Relaxed structures from a DFT study of interstitial O near the interface of amorphous Al2O3 on amorphous InGa3Zn2O8

They can include metastable forms and reference structures, such as a clean host or a free molecule. Learned potentials proposed many of the starting structures, and made any amorphous part.

A periodic cell (Al52Ga30In10O159Zn20, charge +2), relaxed in r2SCAN:
271
Lattice="11 0 0 0 11 0 0 0 25.3497" pbc="T T T"
Ga 8.261 3.824 0.098
O 7.823 9.384 0.2
O 0.22 9.81 0.218
In 2.617 3.94 0.292
Zn 7.343 0.263 0.647
Zn 3.556 0.686 0.679
O 5.578 7.184 0.713
Ga 9.528 8.969 0.941
Ga 5.556 5.264 0.981
Ga 3.366 7.332 1.026
O 5.752 3.194 1.18
O 3.678 5.457 1.171
O 1.449 7.659 1.204
In 10.935 6.094 1.343
O 8.832 5.107 1.369
O 9.234 2.686 1.478
O 0.347 0.785 1.744
O 2.736 2.371 1.723
O 3.244 10.132 1.733
O 8.793 1.436 1.762
Zn 0.556 2.664 1.799
Zn 1.369 9.777 1.879
O 6.268 0.392 2.272
O 9.801 7.601 2.337
O 9.029 10.166 2.307
Ga 6.155 2.175 2.636
O 0.323 4.362 2.612
O 5.987 5.544 2.817
O 3.868 7.827 2.777
Zn 8.181 6.373 2.884
O 7.191 8.004 3.076
Ga 10.182 0.313 3.186
Zn 9.105 3.833 3.195
Ga 5.556 7.331 3.348
Ga 2.899 2.051 3.546
Ga 3.809 9.87 3.452
In 7.27 10 3.538
O 0.378 9.769 3.614
O 7.518 2.69 3.744
O 4.71 2.58 3.847
Zn 4.758 4.629 3.937
O 0.931 6.686 3.882
Ga 10.667 8.034 3.949
O 2.867 0.368 4.149
O 10.101 1.907 4.249
Ga 1.222 4.815 4.191
O 8.8 5.302 4.383
Zn 2.75 7.155 4.356
O 5.381 9.725 4.386
O 1.806 2.982 4.643
O 3.092 5.242 4.714
O 8.699 10.8 4.89
O 2.92 8.934 5.044
Ga 8.323 1.663 5.095
Zn 1.559 10.362 5.112
O 5.114 7.231 5.175
Ga 5.405 2.497 5.618
O 5.899 4.274 5.63
O 10.008 8.019 5.637
O 6.621 1.174 5.893
Zn 10.737 2.849 5.916
O 0.509 4.689 5.937
Ga 4.571 8.868 5.993
In 7.824 4.982 6.226
Zn 4.792 5.875 6.42
O 8.752 2.892 6.479
In 2.413 3.891 6.647
Zn 10.733 6.368 6.624
In 9.194 9.669 6.676
O 0.527 10.315 6.682
O 4.007 2.454 6.788
O 4.535 10.485 6.975
O 7.136 9.247 7.155
Ga 6.322 10.878 7.24
O 1.368 7.074 7.448
O 0.97 2.425 7.481
O 9.181 5.774 7.515
O 6.323 6.057 7.626
Zn 1.534 0.555 7.812
O 3.672 5.125 7.78
O 4.234 8.091 7.798
Ga 0.869 8.761 7.762
O 8.948 0.313 8.067
Ga 4.488 1.947 8.494
In 8.089 2.239 8.476
O 10.136 8.87 8.476
O 6.183 1.199 8.586
Zn 2.922 6.759 8.722
Ga 3.897 9.845 8.695
In 6.229 7.886 8.753
O 2.041 9.628 8.833
O 3.21 0.766 8.956
O 7.153 4.04 9.021
Ga 5.473 4.876 8.956
Ga 0.394 2.745 9.258
Zn 8.804 5.153 9.289
O 9.669 3.249 9.525
O 5.522 9.729 9.634
O 4.561 3.329 9.689
O 0.279 0.896 9.763
O 1.667 3.978 9.785
Ga 9.628 10.94 9.781
Ga 9.531 7.926 9.924
O 4.885 6.347 9.955
O 7.809 7.322 9.961
Zn 1.939 0.092 10.408
O 10.102 6.251 10.369
Zn 6.347 0.242 10.541
O 8.225 1.014 10.538
O 2.123 6.988 10.591
Ga 3.119 3.374 10.827
O 9.821 9.492 10.992
In 0.807 5.437 11.151
O 3.031 9.821 11.294
O 2.481 1.799 11.545
In 9.155 2.585 11.66
Zn 7.88 6.327 11.74
Ga 4.473 6.394 11.761
O 0.019 3.539 11.95
Ga 2.224 8.324 11.899
O 5.346 1.044 12.012
O 3.533 4.72 12.033
O 8.246 4.47 12.13
O 6.116 6.905 12.41
Zn 3.719 0.176 12.514
O 10.316 1.103 12.829
Ga 1.1 1.581 12.813
Ga 9.881 9.118 12.844
O 3.52 7.491 12.965
O 8.534 7.845 12.959
O 0.665 8.35 12.998
O 0.644 5.66 13.268
Ga 6.195 1.883 13.374
O 1.999 0.083 13.48
Ga 6.771 8.254 13.531
O 8.041 2.13 13.605
O 5.998 3.696 13.631
Al 0.073 4.069 13.666
O 6.586 10.049 13.748
Al 7.837 4.099 13.816
Zn 4.12 4.156 13.756
O 1.297 2.874 14.076
Al 0.733 7.069 14.269
O 9.739 10.036 14.43
Ga 9.465 0.951 14.581
O 9.571 4.041 14.586
O 7.525 5.609 14.782
Al 3.771 7.51 14.803
O 4.235 5.717 15.008
O 5.531 1.373 15.081
O 5.796 7.626 15.077
O 3.394 9.312 15.072
Al 2.031 10.484 15.116
O 2.123 6.8 15.263
O 10.369 7.289 15.328
Al 6.5 10.859 15.284
O 3.321 3.439 15.491
Al 5.906 5.799 15.609
Al 8.808 6.499 15.713
Al 1.485 2.516 15.842
O 8.091 0.381 15.893
O 10.572 1.906 15.895
Al 2.594 5.139 15.882
Al 9.985 9.004 15.936
O 2.329 0.959 16.029
O 0.719 9.664 16.03
Al 4.829 2.705 16.141
O 0.896 4.287 16.146
O 8.302 8.221 16.071
Al 9.886 3.578 16.383
O 5.867 4.13 16.457
O 5.781 9.827 16.497
Al 6.627 8.229 16.712
Al 4.114 9.385 16.704
O 8.17 2.879 16.937
O 9.057 5.194 16.929
O 4.13 7.676 17.011
O 6.745 6.383 17.168
Al 7.384 4.424 17.342
Al 8.061 1.218 17.458
O 4.399 1.95 17.637
O 2.727 5.324 17.63
O 2.975 10.208 17.653
O 1.633 2.521 17.811
Al 1.218 9.631 17.758
Al 2.777 1.034 17.908
Al 2.969 7.001 18.145
O 10.262 9.106 18.087
O 10.391 3.461 18.215
Al 1.258 4.343 18.197
O 1.494 7.968 18.233
O 6.63 0.628 18.319
O 6.941 8.561 18.442
O 9.439 0.803 18.492
O 0.972 0.191 18.605
Al 0.009 1.797 18.552
O 0.206 5.743 18.57
Al 9.555 5.049 18.944
Al 7.335 6.853 18.907
Al 10.837 7.446 18.917
O 7.596 4.785 19.072
O 9.084 6.868 19.102
Al 5.228 1.565 19.182
Al 6.472 10.084 19.348
Al 9.526 10.224 19.333
O 3.511 0.945 19.658
O 4.843 9.352 19.698
O 3.544 6.828 19.792
O 1.916 4.257 20.032
O 6.045 2.925 20.102
O 6.051 6.461 20.079
O 8.03 10.046 20.242
O 0.52 1.867 20.285
Al 1.041 0.124 20.486
Al 6.236 4.713 20.475
O 5.82 0.471 20.619
O 2.198 9.747 20.606
O 9.887 4.671 20.669
O 0.283 7.476 20.655
Al 4.974 7.818 20.659
Al 3.872 10.493 20.671
Al 3.004 5.476 20.762
O 10.511 10.259 20.771
Al 1.357 3.048 21.214
O 4.436 4.59 21.343
Al 6.656 1.842 21.435
Al 0.123 5.801 21.528
Al 1.819 8.151 21.534
O 6.319 8.537 21.692
O 1.879 6.245 21.899
O 3.658 8.203 21.908
Al 7.678 9.553 21.908
O 8.322 2.34 21.966
O 7.246 4.877 22.01
Al 8.938 4.226 22.124
O 2.731 2.414 22.215
O 1.055 0.339 22.301
O 0.528 3.988 22.437
O 3.989 10.941 22.49
Al 4.197 3.338 22.563
Al 10.682 10.118 22.59
O 9.828 6.031 22.724
O 9.158 9.024 22.736
O 5.683 2.413 22.812
O 7.182 0.067 22.897
Al 2.528 0.801 23.034
O 0.856 8.751 23.042
Al 8.491 1.329 23.438
Al 6.607 5.779 23.403
O 5.029 6.391 23.417
Al 9.29 7.44 23.547
Al 4.244 7.915 23.51
Al 5.44 10.807 23.524
O 9.982 0.45 23.865
O 9.317 3.799 23.919
Al 0.074 3.895 24.103
O 7.622 7.086 24.064
O 5.407 9.151 24.168
O 4.099 3.453 24.338
O 2.136 0.548 24.705
Al 5.737 2.616 24.725
O 2.91 7.982 24.658
O 7.556 2.016 24.821
O 6.625 4.59 24.782
Al 1.071 8.313 24.798
O 5.205 0.856 24.951
O 10.268 7.581 25.029
O 0.509 2.512 25.105
O 0.924 5.076 25.112
Al 6.614 8.197 25.063
Al 0.378 0.663 25.182

A periodic cell (Al52Ga30In10O159Zn20), relaxed in r2SCAN:
271
Lattice="11 0 0 0 11 0 0 0 25.3497" pbc="T T T"
Ga 8.297 3.855 0.129
O 7.863 9.401 0.195
O 0.239 9.861 0.253
In 2.579 3.933 0.386
Zn 7.479 0.311 0.699
Zn 3.595 0.673 0.677
O 5.639 7.21 0.745
Ga 9.556 8.981 0.945
Ga 5.568 5.278 0.961
Ga 3.387 7.362 1.024
O 3.703 5.489 1.143
O 5.831 3.181 1.198
O 8.911 5.271 1.212
In 10.953 6.12 1.238
O 1.475 7.693 1.192
O 9.135 2.834 1.604
O 2.939 2.317 1.666
Zn 0.242 2.781 1.717
O 3.277 10.097 1.72
O 0.457 0.886 1.759
O 8.849 1.397 1.768
Zn 1.401 9.791 1.9
O 6.217 0.301 2.22
O 9.853 7.615 2.319
O 9.03 10.14 2.339
O 0.735 4.466 2.385
Ga 6.073 2.071 2.619
O 5.995 5.501 2.807
Zn 8.263 6.335 2.801
O 3.905 7.817 2.788
Ga 10.156 0.415 3.039
O 7.241 7.94 3.169
Ga 5.589 7.277 3.348
Zn 8.825 3.638 3.376
Ga 2.834 2.019 3.467
Ga 3.834 9.864 3.45
In 7.265 9.964 3.52
O 0.365 9.815 3.589
O 4.656 2.539 3.851
O 7.302 2.506 3.92
Zn 4.761 4.571 3.904
O 0.946 6.718 3.945
Ga 10.689 8.073 3.93
O 2.861 0.351 4.128
Ga 1.259 4.827 4.122
O 10.001 1.899 4.26
O 8.754 5.232 4.351
Zn 2.785 7.146 4.364
O 5.389 9.752 4.424
O 1.755 2.95 4.585
O 3.106 5.204 4.698
O 8.607 10.724 4.974
O 2.921 8.934 5.051
Zn 1.544 10.355 5.084
Ga 8.287 1.549 5.208
O 5.09 7.22 5.171
Ga 5.446 2.47 5.574
O 5.89 4.269 5.63
O 10.01 8.016 5.619
Zn 10.715 2.878 5.874
O 0.516 4.684 5.866
Ga 4.572 8.86 5.992
O 6.619 1.179 6.102
In 7.807 4.988 6.238
Zn 4.791 5.849 6.416
O 8.753 2.87 6.505
In 2.426 3.867 6.563
Zn 10.734 6.351 6.562
In 9.137 9.597 6.692
O 0.543 10.309 6.687
O 4.022 2.437 6.756
O 4.52 10.457 7.017
O 7.096 9.186 7.224
Ga 6.303 10.826 7.357
O 0.957 2.434 7.452
O 9.193 5.759 7.499
O 1.337 7.06 7.459
O 6.309 6.025 7.647
Zn 1.54 0.569 7.759
O 3.639 5.094 7.768
O 4.207 8.059 7.806
Ga 0.858 8.753 7.753
O 8.874 0.271 8.087
Ga 4.452 1.924 8.466
In 8.04 2.217 8.48
O 10.123 8.863 8.479
O 6.131 1.161 8.698
Zn 2.884 6.72 8.696
Ga 3.862 9.795 8.706
In 6.189 7.838 8.775
O 3.154 0.755 8.929
Ga 5.453 4.843 8.944
O 2.018 9.569 8.881
O 7.132 4.005 9.065
Ga 0.372 2.732 9.22
Zn 8.791 5.129 9.255
O 9.65 3.224 9.526
O 4.522 3.303 9.674
O 5.481 9.694 9.664
O 0.246 0.887 9.751
O 1.629 3.959 9.802
Ga 9.598 10.929 9.788
Ga 9.516 7.912 9.918
O 4.874 6.309 9.967
O 7.79 7.332 9.984
Zn 1.898 0.059 10.38
O 10.07 6.235 10.382
Zn 6.308 0.229 10.567
O 8.209 0.994 10.57
O 2.114 6.955 10.604
Ga 3.093 3.358 10.819
O 9.814 9.477 10.996
In 0.775 5.418 11.155
O 2.998 9.819 11.31
O 2.461 1.776 11.536
In 9.143 2.584 11.655
Zn 7.87 6.314 11.731
Ga 4.461 6.375 11.764
Ga 2.211 8.304 11.893
O 5.323 1.036 12.045
O 0 3.534 11.981
O 3.527 4.694 12.037
O 8.23 4.462 12.139
O 6.105 6.894 12.417
Zn 3.682 0.183 12.512
O 10.301 1.091 12.829
Ga 1.081 1.573 12.803
Ga 9.871 9.111 12.849
O 3.514 7.484 12.966
O 8.528 7.834 12.97
O 0.654 8.341 12.998
O 0.641 5.655 13.278
Ga 6.189 1.877 13.39
O 1.976 0.079 13.493
Ga 6.766 8.243 13.533
O 8.034 2.125 13.617
O 5.993 3.69 13.65
Al 0.082 4.064 13.699
Zn 4.113 4.146 13.759
Al 7.834 4.095 13.823
O 6.594 10.041 13.758
O 1.312 2.859 14.067
Al 0.726 7.067 14.274
O 9.734 10.029 14.438
Ga 9.463 0.947 14.584
O 9.562 4.035 14.59
O 7.52 5.611 14.784
Al 3.771 7.513 14.806
O 4.231 5.716 15.006
O 5.534 1.369 15.101
O 5.793 7.625 15.081
O 3.402 9.315 15.075
Al 2.037 10.488 15.127
O 2.121 6.807 15.26
O 10.365 7.29 15.336
Al 6.504 10.853 15.292
O 3.324 3.441 15.495
Al 5.903 5.8 15.614
Al 8.8 6.503 15.721
Al 1.493 2.523 15.838
O 8.093 0.38 15.901
O 10.574 1.91 15.889
Al 2.585 5.144 15.876
O 2.336 0.968 16.029
Al 9.988 9.006 15.953
O 0.722 9.667 16.029
O 0.891 4.295 16.094
O 8.299 8.226 16.076
Al 4.829 2.705 16.153
Al 9.882 3.58 16.385
O 5.865 4.133 16.465
O 5.782 9.821 16.499
Al 6.628 8.227 16.726
Al 4.116 9.382 16.716
O 8.165 2.88 16.939
O 9.05 5.192 16.923
O 4.125 7.672 17.008
O 6.744 6.386 17.167
Al 7.383 4.427 17.353
Al 8.057 1.221 17.466
O 4.399 1.956 17.65
O 2.723 5.328 17.618
O 2.97 10.214 17.64
O 1.639 2.544 17.795
Al 1.219 9.637 17.761
Al 2.774 1.038 17.912
O 10.27 9.124 18.08
O 10.396 3.471 18.205
Al 1.267 4.36 18.224
Al 2.967 7.002 18.152
O 1.497 7.973 18.222
O 6.627 0.629 18.318
O 6.94 8.56 18.45
O 9.451 0.82 18.48
Al 0.017 1.813 18.544
O 0.208 5.753 18.546
O 0.983 0.211 18.586
Al 9.563 5.072 18.938
Al 7.341 6.855 18.921
Al 10.848 7.448 18.935
O 7.599 4.794 19.075
O 9.086 6.882 19.08
Al 5.229 1.568 19.199
Al 9.543 10.247 19.333
Al 6.472 10.082 19.371
O 3.501 0.946 19.663
O 4.827 9.365 19.662
O 3.548 6.832 19.79
O 1.947 4.27 20.027
O 6.049 2.931 20.108
O 6.05 6.463 20.079
O 8.049 10.08 20.226
O 0.55 1.892 20.261
Al 1.068 0.148 20.477
Al 6.232 4.719 20.5
O 5.821 0.48 20.617
O 2.196 9.75 20.586
O 9.888 4.706 20.658
O 0.288 7.501 20.657
Al 4.995 7.845 20.653
Al 3.87 10.482 20.674
Al 3.014 5.498 20.79
O 10.527 10.31 20.764
Al 1.388 3.058 21.209
O 4.448 4.609 21.363
Al 6.66 1.845 21.457
Al 0.139 5.836 21.52
Al 1.82 8.153 21.529
O 6.338 8.579 21.642
O 1.894 6.252 21.925
O 3.674 8.229 21.895
Al 7.693 9.578 21.893
O 8.335 2.36 21.951
O 7.262 4.897 22.016
Al 8.957 4.246 22.122
O 2.756 2.448 22.229
O 1.091 0.379 22.279
O 0.513 3.988 22.393
O 4.008 10.952 22.482
Al 4.205 3.387 22.621
Al 10.705 10.16 22.583
O 9.847 6.045 22.73
O 9.179 9.053 22.713
O 5.694 2.456 22.821
O 7.197 0.106 22.869
Al 2.559 0.826 23.036
O 0.886 8.803 23.039
Al 8.523 1.37 23.439
Al 6.626 5.797 23.416
O 5.051 6.408 23.429
Al 9.31 7.47 23.532
Al 4.269 7.932 23.497
Al 5.463 10.819 23.524
O 10.014 0.474 23.849
O 9.331 3.792 23.908
O 7.644 7.118 24.045
Al 0.094 3.923 24.065
O 5.438 9.163 24.159
O 4.103 3.479 24.389
O 2.157 0.544 24.695
Al 5.754 2.624 24.747
O 2.943 8.027 24.653
O 7.584 2.03 24.82
O 6.645 4.605 24.793
Al 1.108 8.372 24.794
O 5.207 0.877 24.92
O 0.972 5.115 25.011
O 10.31 7.645 24.994
O 0.519 2.544 25.076
Al 6.645 8.22 25.063
Al 0.422 0.703 25.196

A periodic cell (Al52Ga30In10O159Zn20, charge -2), relaxed in r2SCAN:
271
Lattice="11 0 0 0 11 0 0 0 25.3497" pbc="T T T"
Al 0.374 0.828 0.076
Ga 8.266 3.805 0.176
O 7.877 9.293 0.343
O 0.295 9.894 0.332
In 2.465 3.926 0.453
Zn 3.469 0.718 0.672
O 5.561 7.233 0.777
Zn 8.165 0.829 0.897
Ga 9.591 9.104 0.909
Ga 5.501 5.247 0.976
Ga 3.413 7.347 1.026
O 5.697 3.233 1.23
O 8.919 5.332 1.24
O 3.646 5.483 1.218
In 10.928 6.185 1.218
O 1.497 7.703 1.217
O 2.983 2.33 1.712
O 8.873 2.734 1.667
Zn 10.834 2.907 1.75
O 3.266 10.147 1.764
O 0.454 1.059 1.935
Zn 1.444 9.614 1.922
O 6.518 0.468 2.069
O 9.116 10.518 2.235
O 9.87 7.767 2.34
O 0.707 4.501 2.379
Ga 6.01 2.105 2.603
Zn 8.291 6.431 2.75
O 5.983 5.52 2.82
O 3.898 7.849 2.815
Zn 8.556 3.761 3.235
O 7.257 7.99 3.174
Ga 10.383 0.353 3.269
Ga 5.603 7.303 3.313
In 7.31 10.029 3.343
Ga 2.775 2.009 3.466
Ga 3.833 9.888 3.475
O 0.433 9.783 3.663
O 4.625 2.532 3.876
Zn 4.735 4.565 3.881
O 7.22 2.488 4.005
O 0.967 6.742 3.983
Ga 10.692 8.055 3.978
Ga 1.246 4.842 4.107
O 2.858 0.365 4.195
O 8.701 5.27 4.325
O 10.027 1.811 4.379
Zn 2.811 7.164 4.383
O 5.441 9.839 4.353
O 1.743 2.974 4.602
O 3.107 5.225 4.713
O 8.584 10.676 4.953
O 2.993 8.94 5.097
Ga 8.303 1.53 5.222
O 5.171 7.263 5.172
Zn 1.624 10.334 5.187
Ga 5.518 2.478 5.546
O 5.883 4.302 5.628
O 10.009 8 5.659
Zn 10.703 2.923 5.883
O 0.519 4.71 5.868
Ga 4.695 8.906 5.969
O 6.673 1.207 6.202
In 7.799 5.011 6.221
Zn 4.794 5.884 6.401
O 8.755 2.897 6.522
In 2.454 3.872 6.532
Zn 10.735 6.338 6.608
O 4.07 2.465 6.739
In 9.085 9.573 6.684
O 0.515 10.311 6.707
O 4.571 10.477 7.01
O 7.054 9.162 7.217
Ga 6.345 10.842 7.443
O 0.966 2.466 7.462
O 9.172 5.764 7.513
O 1.319 7.073 7.496
O 6.297 6.033 7.662
Zn 1.494 0.591 7.774
O 3.637 5.121 7.759
O 4.21 8.074 7.816
Ga 0.825 8.761 7.783
O 8.788 0.251 8.103
Ga 4.443 1.94 8.449
In 8.027 2.25 8.482
O 10.088 8.876 8.491
Zn 2.877 6.733 8.713
Ga 3.862 9.806 8.674
O 6.119 1.199 8.754
In 6.165 7.838 8.797
O 3.148 0.755 8.89
Ga 5.426 4.853 8.942
O 2.013 9.573 8.881
O 7.11 4.021 9.1
Ga 0.367 2.754 9.22
Zn 8.758 5.15 9.274
O 9.649 3.243 9.547
O 5.497 9.735 9.639
O 0.236 0.885 9.708
O 4.482 3.317 9.664
O 1.602 3.975 9.843
Ga 9.573 10.948 9.797
Ga 9.498 7.929 9.945
O 4.861 6.315 9.988
O 7.773 7.346 9.999
Zn 1.911 0.064 10.364
O 10.053 6.25 10.392
Zn 6.309 0.265 10.588
O 8.216 1.03 10.59
O 2.087 6.946 10.615
Ga 3.075 3.364 10.837
O 9.796 9.498 11.007
In 0.733 5.413 11.21
O 3.014 9.811 11.29
O 2.444 1.753 11.495
In 9.172 2.615 11.696
Zn 7.858 6.332 11.754
Ga 4.462 6.377 11.792
Ga 2.21 8.306 11.886
O 5.326 1.046 12.071
O 10.991 3.568 12.091
O 8.196 4.478 12.138
O 3.55 4.684 12.054
O 6.1 6.923 12.436
Zn 3.7 0.16 12.512
O 10.308 1.048 12.818
Ga 1.083 1.533 12.794
Ga 9.871 9.14 12.869
O 3.512 7.499 12.974
O 8.526 7.857 12.975
O 0.647 8.361 12.983
O 0.694 5.682 13.301
Ga 6.205 1.869 13.425
O 2.009 0.046 13.483
O 8.051 2.129 13.62
Ga 6.774 8.253 13.583
O 6.002 3.681 13.674
Zn 4.123 4.136 13.781
Al 7.835 4.116 13.832
O 6.594 10.055 13.786
Al 0.189 4.097 13.879
O 1.416 2.804 14.013
Al 0.748 7.108 14.279
O 9.721 10.035 14.468
Ga 9.463 0.951 14.598
O 9.544 4.069 14.594
O 7.502 5.63 14.791
Al 3.796 7.541 14.826
O 4.23 5.73 15.005
O 5.534 1.371 15.128
O 5.794 7.633 15.114
O 3.492 9.342 15.09
Al 2.114 10.492 15.134
O 2.139 6.868 15.274
O 10.371 7.293 15.321
Al 6.506 10.852 15.334
O 3.341 3.463 15.518
Al 5.895 5.822 15.65
Al 8.815 6.498 15.707
O 10.587 1.957 15.845
Al 1.541 2.551 15.796
O 0.88 4.344 15.796
O 8.085 0.419 15.909
Al 2.572 5.18 15.85
O 2.362 0.995 16.011
Al 10.006 8.999 15.982
O 0.78 9.643 15.959
O 8.299 8.207 16.066
Al 4.838 2.718 16.182
Al 9.828 3.586 16.384
O 5.861 4.153 16.489
O 5.83 9.802 16.543
Al 6.68 8.228 16.804
Al 4.168 9.366 16.774
O 9.039 5.212 16.931
O 8.15 2.908 16.959
O 4.104 7.65 17.021
O 6.729 6.388 17.215
Al 7.374 4.463 17.392
Al 8.017 1.242 17.497
O 2.652 5.33 17.6
O 2.973 10.224 17.59
O 4.392 1.978 17.671
O 1.643 2.62 17.73
Al 1.23 9.647 17.698
Al 2.776 1.051 17.898
O 10.241 9.135 17.908
O 10.419 3.497 18.178
Al 2.933 7.003 18.164
O 1.475 8 18.229
Al 1.284 4.363 18.348
O 6.617 0.665 18.353
O 9.501 0.848 18.371
O 1.028 0.251 18.479
Al 0.034 1.824 18.488
O 0.206 5.753 18.536
O 6.979 8.538 18.528
Al 9.57 5.079 18.989
Al 7.358 6.841 19.01
Al 10.865 7.447 18.974
O 7.61 4.822 19.113
O 9.113 6.894 19.123
Al 5.251 1.565 19.215
Al 9.556 10.265 19.192
O 4.755 9.355 19.575
Al 6.486 9.966 19.64
O 3.433 0.967 19.651
O 3.515 6.81 19.792
O 1.93 4.258 20.081
O 0.561 1.863 20.205
O 6.053 2.912 20.172
O 6.046 6.461 20.16
O 8.146 10.301 20.17
Al 1.133 0.105 20.393
O 10.724 10.024 20.436
O 5.696 0.471 20.632
Al 6.208 4.688 20.593
Al 5.034 7.9 20.636
O 2.275 9.723 20.582
O 9.893 4.683 20.7
O 0.38 7.39 20.667
Al 3.914 10.528 20.671
Al 3.024 5.495 20.833
Al 1.353 2.999 21.237
O 6.467 8.902 21.329
O 4.422 4.588 21.397
Al 1.896 8.114 21.518
Al 6.606 1.785 21.605
Al 0.181 5.775 21.591
O 3.754 8.187 21.901
Al 7.939 9.87 21.927
O 1.946 6.216 22.007
O 8.247 2.45 22.06
O 7.267 4.942 22.062
O 0.986 0.306 22.206
O 2.703 2.389 22.25
Al 8.927 4.186 22.182
Al 10.644 9.937 22.264
O 0.531 3.949 22.433
O 9.211 8.688 22.449
O 9.316 0.048 22.506
O 3.91 10.903 22.517
Al 4.106 3.393 22.681
O 9.927 5.932 22.835
O 6.944 0.236 22.861
O 5.595 2.523 22.861
Al 2.431 0.753 23.032
O 0.926 8.772 22.988
Al 8.57 1.295 23.499
Al 6.619 5.773 23.483
O 5.054 6.403 23.451
Al 9.298 7.365 23.547
Al 4.272 7.916 23.531
Al 5.358 10.82 23.588
O 9.34 3.81 23.996
Al 0.083 4.04 24.108
O 7.632 7.089 24.089
O 5.471 9.13 24.132
O 4.016 3.558 24.437
O 2.016 0.592 24.705
O 2.942 8.062 24.671
O 7.438 2.122 24.811
Al 5.656 2.604 24.767
Al 1.101 8.403 24.759
O 5 0.917 24.908
O 9.675 0.905 24.91
O 6.634 4.661 24.884
O 0.976 5.271 24.994
O 10.332 7.702 24.977
Al 6.659 8.215 25.111
O 0.626 2.734 25.219
